Relaxed surfaces of NaLaTiO4 (P4/nmm)

Miller indices refer to the conventional cell with roughly a = 3.8 Å, c = 13.1 Å. A slab's termination, or an adsorbate's site, needn't be the most stable one. Unless it was free, the lattice is the bulk crystal's, which may come from another functional.

A (001) slab (2 La, 2 Na, 8 O and 2 Ti atoms), relaxed in r2SCAN:
14
Lattice="3.7559 0 0 0 3.7559 0 0 0 26.5799" pbc="T T F"
O 0.939 0.939 7.917
Na 2.817 2.817 7.897
Ti 0.939 0.939 9.65
O 2.817 0.939 10.125
O 0.939 2.817 10.125
La 2.817 2.817 11.844
O 0.939 0.939 12.363
O 2.817 2.817 14.217
La 0.939 0.939 14.736
O 2.817 0.939 16.455
O 0.939 2.817 16.455
Ti 2.817 2.817 16.93
Na 0.939 0.939 18.683
O 2.817 2.817 18.662

A (001) slab with OH added as an adsorbate (1 H, 4 La, 4 Na, 17 O and 4 Ti atoms, net moment 1 μB), relaxed in r2SCAN with the first 18 atoms held:
30
Lattice="3.7559 3.7559 0 -3.7559 3.7559 0 0 0 26.5799" pbc="T T F"
Na -0.939 2.817 6.647
Na 2.817 2.817 6.647
O 0.939 0.939 6.667
O 0.939 4.695 6.667
Ti 0.939 0.939 8.4
Ti 0.939 4.695 8.4
O -0.939 0.939 8.875
O -2.817 2.817 8.875
O 0.939 2.817 8.875
O -0.939 4.695 8.875
La -0.939 2.817 10.594
La 2.817 2.817 10.594
O 0.939 0.939 11.113
O 0.939 4.695 11.113
O -0.939 2.817 12.967
O 2.817 2.817 12.967
La 0.939 0.939 13.486
La 0.939 4.695 13.486
O -0.938 4.685 15.119
O -2.812 2.818 15.184
O 0.935 2.817 15.186
O -0.939 0.951 15.296
Ti -0.939 2.837 15.654
Ti -0.939 6.545 15.687
O -0.941 3.069 17.419
O -0.929 6.412 17.397
Na -2.857 4.644 17.638
Na 0.946 4.669 17.637
O -0.954 1.5 18.957
H -0.95 2.303 19.491
